Relaxed crystal structures

RuV2O7 (Fmmm), relaxed in r2SCAN+rVV10:
{"group": "Fmmm", "cell": {"a": 3.655, "b": 9.639, "c": 15.577}, "sites": [["Ru", "4a", 0, 0, 0], ["V", "8i", 0, 0, 0.1701], ["O", "4b", 0, 0, 0.5], ["O", "8i", 0, 0, 0.2961], ["O", "16m", 0, 0.1346, 0.1028]]}

RuV2O7 (C2/c), relaxed in r2SCAN+rVV10:
{"group": "C2/c", "cell": {"a": 16.608, "b": 4.617, "c": 5.308, "beta": 92.13}, "sites": [["Ru", "4c", 0.25, 0.25, 0], ["V", "8f", 0.4029, 0.2429, 0.6559], ["O", "8f", 0.2937, 0.5773, 0.1937], ["O", "8f", 0.3566, 0.0582, 1.0025], ["O", "8f", 0.4242, 0.5543, 0.9149], ["O", "4e", 0.5, 0.1073, 0.75]]}

RuV2O7 (Pa-3), relaxed in r2SCAN+rVV10:
{"group": "Pa-3", "cell": {"a": 8.524}, "sites": [["Ru", "4a", 0, 0, 0], ["V", "8c", 0.3803, 0.3803, 0.3803], ["O", "4b", 0.5, 0.5, 0.5], ["O", "24d", 0.4365, 0.191, 0.3965]]}

RuV2O7 (C2/m), relaxed in r2SCAN+rVV10:
{"group": "C2/m", "cell": {"a": 14.12, "b": 3.638, "c": 5.266, "beta": 92.41}, "sites": [["Ru", "2a", 0, 0, 0], ["O", "2b", 0, 0.5, 0], ["V", "4i", 0.1637, 0, 0.5352], ["O", "4i", 0.3016, 0, 0.5046], ["O", "4i", 0.0722, 0, 0.3298], ["O", "4i", 0.1245, 0, 0.8289]]}

RuV2O7 (I-42d), relaxed in r2SCAN+rVV10:
{"group": "I-42d", "cell": {"a": 12.409, "c": 3.639}, "sites": [["Ru", "4a", 0, 0, 0], ["O", "4b", 0, 0, 0.5], ["V", "8d", 0.1493, 0.25, 0.125], ["O", "8d", 0.3064, 0.25, 0.125], ["O", "16e", 0.0737, 0.1416, 0.0659]]}

RuV2O7 (Cmmm), relaxed in r2SCAN+rVV10:
{"group": "Cmmm", "cell": {"a": 14.389, "b": 3.641, "c": 5.497}, "sites": [["Ru", "2a", 0, 0, 0], ["O", "2b", 0.5, 0, 0], ["V", "4h", 0.1633, 0, 0.5], ["O", "4h", 0.3003, 0, 0.5], ["O", "8o", 0.0987, 0, 0.2518]]}

RuV2O7 (P21/c), relaxed in r2SCAN+rVV10:
{"group": "P2_1/c", "cell": {"a": 16.617, "b": 4.612, "c": 5.316, "beta": 92.31}, "sites": [["Ru", "4e", 0.0769, 0.0041, 0.8462], ["V", "4e", 0.2299, 0.9922, 0.4999], ["V", "4e", 0.4245, 0.9876, 0.6913], ["O", "4e", 0.032, 0.6787, 0.6457], ["O", "4e", 0.1203, 0.3268, 0.0392], ["O", "4e", 0.1834, 0.8057, 0.8439], ["O", "4e", 0.2507, 0.3013, 0.761], ["O", "4e", 0.3271, 0.8576, 0.5927], ["O", "4e", 0.4019, 0.3125, 0.4312], ["O", "4e", 0.4684, 0.8195, 0.3392]]}

RuV2O7 (Pnna), relaxed in r2SCAN+rVV10:
{"group": "Pnna", "cell": {"a": 5.478, "b": 16.667, "c": 4.48}, "sites": [["Ru", "4d", 0.0269, 0.25, 0.25], ["V", "8e", 0.6928, 0.403, 0.2514], ["O", "8e", 0.2616, 0.2989, 0.5213], ["O", "8e", 0.0166, 0.3513, 0.0209], ["O", "8e", 0.9768, 0.4275, 0.5148], ["O", "4c", 0.75, 0.5, 0.0912]]}

RuV2O7 (Imma), relaxed in r2SCAN+rVV10:
{"group": "Imma", "cell": {"a": 7.139, "b": 14.762, "c": 5.506}, "sites": [["Ru", "4c", 0.25, 0.25, 0.25], ["V", "8h", 0, 0.0887, 0.5031], ["O", "4e", 0, 0.25, 0.1639], ["O", "8h", 0, 0.0007, 0.721], ["O", "16j", 0.1953, 0.1511, 0.488]]}

RuV2O7 (Cmcm), relaxed in r2SCAN+rVV10:
{"group": "Cmcm", "cell": {"a": 13.46, "b": 5.722, "c": 7.127}, "sites": [["Ru", "4a", 0, 0, 0], ["V", "8g", 0.1764, 0.2711, 0.25], ["O", "4c", 0, 0.9128, 0.25], ["O", "8g", 0.2325, 0.5474, 0.25], ["O", "16h", 0.1062, 0.232, 0.0599]]}

RuV2O7 (C2/c), relaxed in r2SCAN+rVV10:
{"group": "C2/c", "cell": {"a": 11.998, "b": 4.791, "c": 7.03, "beta": 94.19}, "sites": [["Ru", "4a", 0, 0, 0], ["V", "8f", 0.1955, 0.4842, 0.0993], ["O", "4e", 0, 0.1107, 0.25], ["O", "8f", 0.0765, 0.3399, 0.5987], ["O", "8f", 0.1525, 0.171, 0.9745], ["O", "8f", 0.2163, 0.331, 0.3293]]}
